Relaxed point defects in Y2O3 (C2/m)

Each is one defect in a periodic cell, named by the atoms that it adds and removes. Nearby atoms may have rearranged, and its site needn't be the most stable one. Unless it was free, the lattice is the bulk crystal's, which may come from another functional.

One O vacancy (O44Y30), loosely relaxed in r2SCAN:
74
Lattice="-5.449 1.7447 -8.4764 1.5243 -6.9786 -8.4772 -6.9733 -8.7233 0.0008" pbc="T T T"
Y -4.66 -5.235 -15.383
O -9.545 -13.958 -14.565
O -9.545 -10.467 -14.566
O -4.854 -6.977 -14.051
O -4.853 -3.486 -14.058
O -7.389 -8.72 -13.761
O -7.406 -12.208 -13.742
Y -9.752 -12.212 -12.828
Y -9.755 -8.719 -12.825
Y -2.779 -6.98 -12.825
Y -6.596 -10.467 -12.615
Y -6.587 -6.985 -12.604
O -8.974 -10.465 -11.671
O -8.957 -6.992 -11.65
O -2.006 -5.234 -11.666
O -4.522 -10.462 -11.394
O -4.523 -6.984 -11.389
O -4.525 -3.485 -11.395
O -6.79 -12.214 -10.87
O -6.793 -8.73 -10.868
O -6.798 -5.232 -10.869
Y -4.693 -12.211 -10.078
Y -4.702 -8.728 -10.055
Y -4.695 -5.232 -10.071
Y -4.701 -1.745 -10.057
Y -7.9 -10.473 -9.65
Y -0.923 -8.718 -9.641
Y -7.874 -6.983 -9.616
Y -0.921 -5.238 -9.64
Y -7.89 -3.484 -9.637
O -2.966 -12.217 -8.739
O -2.968 -8.718 -8.731
O -9.932 -6.98 -8.736
O -2.969 -5.236 -8.731
O -2.965 -1.745 -8.735
O -5.448 -13.961 -8.496
O -5.422 -10.47 -8.476
O -5.464 -6.975 -8.481
O -5.44 -3.491 -8.479
O -5.447 0.002 -8.481
O -7.93 -12.214 -8.224
O -7.921 -8.742 -8.216
O -0.96 -6.977 -8.215
O -7.92 -5.223 -8.213
O -7.931 -1.741 -8.221
Y -3.009 -10.469 -7.326
Y -9.968 -8.722 -7.315
Y -3.013 -6.979 -7.31
Y -9.962 -5.238 -7.316
Y -3.001 -3.485 -7.321
Y -6.178 -12.215 -6.917
Y -6.205 -8.718 -6.877
Y -6.195 -5.247 -6.884
Y -6.188 -1.741 -6.904
O -4.117 -8.712 -6.076
O -4.11 -5.246 -6.083
O -4.102 -1.747 -6.085
O -6.386 -10.473 -5.583
O -6.385 -3.492 -5.58
O -8.92 -8.728 -5.27
O -1.941 -6.98 -5.27
O -1.945 -3.494 -5.282
Y -4.308 -3.493 -4.351
Y -4.251 -6.98 -4.321
Y -8.116 -6.977 -4.147
Y -1.135 -5.228 -4.134
Y -1.148 -1.748 -4.135
O -3.521 -5.22 -3.176
O -3.523 -1.746 -3.191
O -6.054 -6.981 -2.957
O -6.049 -10.47 -2.917
O -1.344 -3.484 -2.395
O -1.345 0.002 -2.392
Y -6.219 -8.72 -1.595

One O vacancy (O44Y30, charge -2), loosely relaxed in r2SCAN:
74
Lattice="-5.449 1.7447 -8.4764 1.5243 -6.9786 -8.4772 -6.9733 -8.7233 0.0008" pbc="T T T"
Y -4.694 -5.218 -15.355
O -9.56 -13.969 -14.565
O -9.532 -10.477 -14.571
O -4.853 -3.456 -14.06
O -4.863 -6.97 -14.044
O -7.402 -12.202 -13.804
O -7.442 -8.723 -13.742
Y -9.731 -12.223 -12.837
Y -9.73 -8.72 -12.815
Y -2.76 -6.979 -12.804
Y -6.492 -10.528 -12.615
Y -6.621 -6.997 -12.609
O -8.915 -7.002 -11.67
O -1.951 -5.219 -11.69
O -9.011 -10.491 -11.636
O -4.505 -10.304 -11.356
O -4.524 -6.933 -11.364
O -4.522 -3.531 -11.404
O -6.807 -8.712 -10.85
O -6.824 -5.215 -10.861
O -6.746 -12.2 -10.844
Y -4.572 -12.231 -10.318
Y -4.655 -1.773 -10.099
Y -4.726 -8.668 -10.012
Y -4.765 -5.218 -9.982
Y -7.87 -10.478 -9.653
Y -0.949 -8.725 -9.654
Y -0.891 -5.241 -9.663
Y -7.889 -6.972 -9.62
Y -7.897 -3.481 -9.625
O -2.993 -12.221 -8.759
O -2.956 -5.232 -8.765
O -2.973 -8.714 -8.716
O -9.924 -6.994 -8.731
O -2.948 -1.728 -8.739
O -5.471 -14.011 -8.48
O -5.418 -10.465 -8.47
O -5.397 -3.408 -8.522
O -5.462 -0.001 -8.484
O -5.461 -6.988 -8.447
O -7.934 -12.218 -8.216
O -7.911 -8.745 -8.232
O -0.971 -6.982 -8.214
O -7.907 -5.202 -8.208
O -7.949 -1.738 -8.221
Y -3.019 -10.478 -7.326
Y -9.928 -8.717 -7.286
Y -3.033 -6.963 -7.308
Y -9.96 -5.241 -7.329
Y -3.02 -3.489 -7.326
Y -6.12 -12.215 -6.997
Y -6.145 -1.69 -6.973
Y -6.213 -8.759 -6.884
Y -6.299 -5.255 -6.681
O -4.129 -8.711 -6.083
O -4.124 -5.243 -6.143
O -4.072 -1.713 -6.109
O -6.392 -10.518 -5.592
O -6.395 -3.31 -5.619
O -8.906 -8.748 -5.26
O -1.927 -6.961 -5.287
O -2.001 -3.518 -5.262
Y -4.395 -3.535 -4.379
Y -4.332 -6.941 -4.332
Y -8.014 -6.941 -4.148
Y -1.136 -5.23 -4.136
Y -1.161 -1.764 -4.138
O -3.52 -1.752 -3.197
O -3.586 -5.22 -3.11
O -6.048 -10.486 -2.924
O -6.014 -7.2 -2.891
O -1.33 -3.5 -2.399
O -1.376 -0.051 -2.36
Y -6.267 -8.793 -1.522

One O vacancy (O44Y30, charge -4), loosely relaxed in r2SCAN:
74
Lattice="-5.449 1.7447 -8.4764 1.5243 -6.9786 -8.4772 -6.9733 -8.7233 0.0008" pbc="T T T"
Y -4.662 -5.226 -15.403
O -9.55 -13.968 -14.56
O -9.514 -10.506 -14.591
O -4.862 -3.485 -14.079
O -4.871 -6.968 -14.043
O -7.417 -12.157 -13.763
O -7.464 -8.691 -13.749
Y -9.711 -12.218 -12.845
Y -9.822 -8.677 -12.844
Y -2.75 -6.988 -12.804
Y -6.516 -10.499 -12.618
Y -6.633 -6.988 -12.6
O -1.957 -5.235 -11.682
O -9.023 -10.477 -11.65
O -8.947 -7.006 -11.632
O -4.498 -10.198 -11.398
O -11.479 -8.853 -11.366
O -4.532 -6.956 -11.353
O -4.518 -3.543 -11.414
O -6.837 -8.705 -10.852
O -6.825 -5.211 -10.88
O -6.746 -12.152 -10.841
Y -4.564 -12.103 -10.288
Y -4.669 -1.813 -10.072
Y -4.759 -5.23 -9.991
Y -4.804 -8.663 -9.93
Y -7.911 -10.49 -9.676
Y -0.938 -8.723 -9.673
Y -0.852 -5.251 -9.68
Y -7.922 -3.467 -9.652
Y -7.879 -6.979 -9.582
O -2.972 -8.704 -8.761
O -2.944 -5.233 -8.778
O -2.984 -12.231 -8.739
O -9.924 -7 -8.749
O -2.959 -1.744 -8.727
O -5.526 -14.069 -8.479
O -5.345 -10.528 -8.501
O -5.474 -6.926 -8.465
O -5.395 -3.431 -8.514
O -5.47 -0.002 -8.497
O -7.878 -8.804 -8.251
O -7.933 -12.225 -8.232
O -0.982 -6.994 -8.209
O -7.895 -5.157 -8.25
O -7.959 -1.73 -8.225
Y -3.05 -10.469 -7.335
Y -9.891 -8.7 -7.282
Y -3.047 -6.97 -7.307
Y -9.901 -5.272 -7.307
Y -3.008 -3.498 -7.321
Y -6.083 -12.257 -7.057
Y -6.156 -1.679 -6.975
Y -6.321 -8.729 -6.69
Y -6.311 -5.243 -6.715
O -4.141 -8.699 -6.157
O -4.132 -5.244 -6.16
O -4.096 -1.723 -6.116
O -6.41 -10.693 -5.618
O -6.426 -3.303 -5.638
O -8.936 -8.784 -5.292
O -1.959 -6.967 -5.275
O -2.031 -3.53 -5.264
Y -4.382 -3.514 -4.396
Y -4.39 -6.978 -4.313
Y -7.935 -6.977 -4.191
Y -1.141 -5.219 -4.159
Y -1.084 -1.708 -4.134
O -3.456 -1.746 -3.226
O -3.611 -5.177 -3.111
O -5.947 -7.018 -2.704
O -1.332 -3.524 -2.383
O -1.349 -0.051 -2.358
Y -6.202 -8.789 -1.633

One O vacancy (O44Y30, charge -3, atomic moments summing to 0.6 μB), relaxed in r2SCAN:
74
Lattice="-5.449 1.7447 -8.4764 1.5243 -6.9786 -8.4772 -6.9733 -8.7233 0.0008" pbc="T T T"
Y -4.687 -5.219 -15.373
O -9.557 -13.968 -14.568
O -9.519 -10.483 -14.585
O -4.853 -3.465 -14.071
O -4.865 -6.972 -14.046
O -7.43 -12.171 -13.77
O -7.448 -8.705 -13.751
Y -9.716 -12.218 -12.846
Y -9.767 -8.7 -12.83
Y -2.757 -6.984 -12.809
Y -6.502 -10.512 -12.623
Y -6.627 -6.99 -12.607
O -8.92 -6.999 -11.666
O -1.967 -5.228 -11.685
O -9.021 -10.476 -11.644
O -4.502 -10.249 -11.383
O -4.531 -6.946 -11.361
O -4.519 -3.527 -11.413
O -6.824 -8.706 -10.855
O -6.82 -5.207 -10.877
O -6.746 -12.178 -10.849
Y -4.567 -12.164 -10.305
Y -4.653 -1.78 -10.093
Y -4.771 -8.666 -9.968
Y -4.757 -5.218 -9.996
Y -7.882 -10.483 -9.664
Y -0.946 -8.721 -9.67
Y -0.877 -5.242 -9.683
Y -7.877 -6.973 -9.601
Y -7.908 -3.469 -9.647
O -2.988 -12.222 -8.752
O -2.949 -5.23 -8.775
O -2.971 -8.706 -8.743
O -9.913 -6.994 -8.743
O -2.948 -1.734 -8.736
O -5.489 -14.043 -8.474
O -5.386 -10.496 -8.495
O -5.469 -6.949 -8.458
O -5.39 -3.414 -8.524
O -5.462 0.002 -8.491
O -7.932 -12.225 -8.228
O -7.89 -8.779 -8.246
O -0.974 -6.984 -8.221
O -7.899 -5.167 -8.237
O -7.953 -1.73 -8.231
Y -3.034 -10.47 -7.335
Y -9.906 -8.704 -7.288
Y -3.04 -6.964 -7.312
Y -9.924 -5.254 -7.317
Y -3.01 -3.49 -7.327
Y -6.096 -12.232 -7.034
Y -6.149 -1.686 -6.98
Y -6.28 -8.727 -6.763
Y -6.295 -5.251 -6.713
O -4.119 -5.241 -6.153
O -4.129 -8.704 -6.129
O -4.084 -1.718 -6.118
O -6.394 -10.618 -5.607
O -6.409 -3.31 -5.636
O -8.928 -8.771 -5.283
O -1.928 -6.959 -5.293
O -2.014 -3.516 -5.263
Y -4.388 -3.52 -4.393
Y -4.36 -6.955 -4.327
Y -7.964 -6.96 -4.187
Y -1.133 -5.218 -4.153
Y -1.117 -1.73 -4.14
O -3.489 -1.747 -3.215
O -3.603 -5.198 -3.115
O -6.032 -10.513 -2.902
O -5.975 -7.103 -2.792
O -1.325 -3.504 -2.398
O -1.361 -0.048 -2.368
Y -6.243 -8.778 -1.549

One O vacancy (O44Y30, charge -1, atomic moments summing to 0.6 μB), relaxed in r2SCAN:
74
Lattice="-5.449 1.7447 -8.4764 1.5243 -6.9786 -8.4772 -6.9733 -8.7233 0.0008" pbc="T T T"
Y -4.677 -5.222 -15.375
O -9.551 -13.961 -14.573
O -9.54 -10.47 -14.575
O -4.859 -6.969 -14.057
O -4.854 -3.468 -14.065
O -7.406 -12.196 -13.785
O -7.425 -8.722 -13.748
Y -9.741 -12.214 -12.84
Y -9.738 -8.72 -12.827
Y -2.769 -6.972 -12.82
Y -6.538 -10.496 -12.622
Y -6.603 -6.99 -12.613
O -8.999 -10.478 -11.655
O -8.926 -6.996 -11.668
O -1.98 -5.221 -11.685
O -4.508 -10.391 -11.374
O -4.526 -6.954 -11.381
O -4.526 -3.51 -11.406
O -6.766 -12.202 -10.866
O -6.796 -8.724 -10.867
O -6.815 -5.218 -10.87
Y -4.634 -12.222 -10.181
Y -4.672 -1.757 -10.093
Y -4.71 -8.696 -10.041
Y -4.74 -5.222 -10.02
Y -7.886 -10.476 -9.66
Y -0.934 -8.717 -9.651
Y -0.909 -5.237 -9.665
Y -7.875 -6.974 -9.62
Y -7.885 -3.477 -9.632
O -2.972 -12.215 -8.75
O -2.962 -5.231 -8.757
O -2.969 -8.712 -8.728
O -9.921 -6.985 -8.742
O -2.958 -1.732 -8.742
O -5.447 -13.973 -8.494
O -5.406 -10.483 -8.485
O -5.457 -6.984 -8.465
O -5.416 -3.436 -8.513
O -5.454 0.009 -8.494
O -7.935 -12.215 -8.228
O -7.912 -8.75 -8.238
O -0.964 -6.973 -8.221
O -7.91 -5.202 -8.219
O -7.941 -1.733 -8.225
Y -3.014 -10.469 -7.329
Y -9.937 -8.715 -7.304
Y -3.024 -6.965 -7.316
Y -9.96 -5.239 -7.33
Y -3.016 -3.487 -7.333
Y -6.151 -12.21 -6.962
Y -6.156 -1.707 -6.956
Y -6.208 -8.739 -6.893
Y -6.267 -5.247 -6.764
O -4.123 -8.704 -6.084
O -4.123 -5.244 -6.119
O -4.08 -1.722 -6.104
O -6.39 -10.493 -5.593
O -6.385 -3.367 -5.603
O -8.914 -8.736 -5.265
O -1.935 -6.967 -5.282
O -1.979 -3.504 -5.276
Y -4.346 -3.5 -4.37
Y -4.281 -6.963 -4.317
Y -8.057 -6.952 -4.159
Y -1.135 -5.226 -4.141
Y -1.152 -1.751 -4.142
O -3.526 -1.746 -3.198
O -3.561 -5.211 -3.148
O -6.045 -10.473 -2.929
O -6.027 -7.092 -2.912
O -1.336 -3.488 -2.403
O -1.361 -0.024 -2.381
Y -6.244 -8.76 -1.56
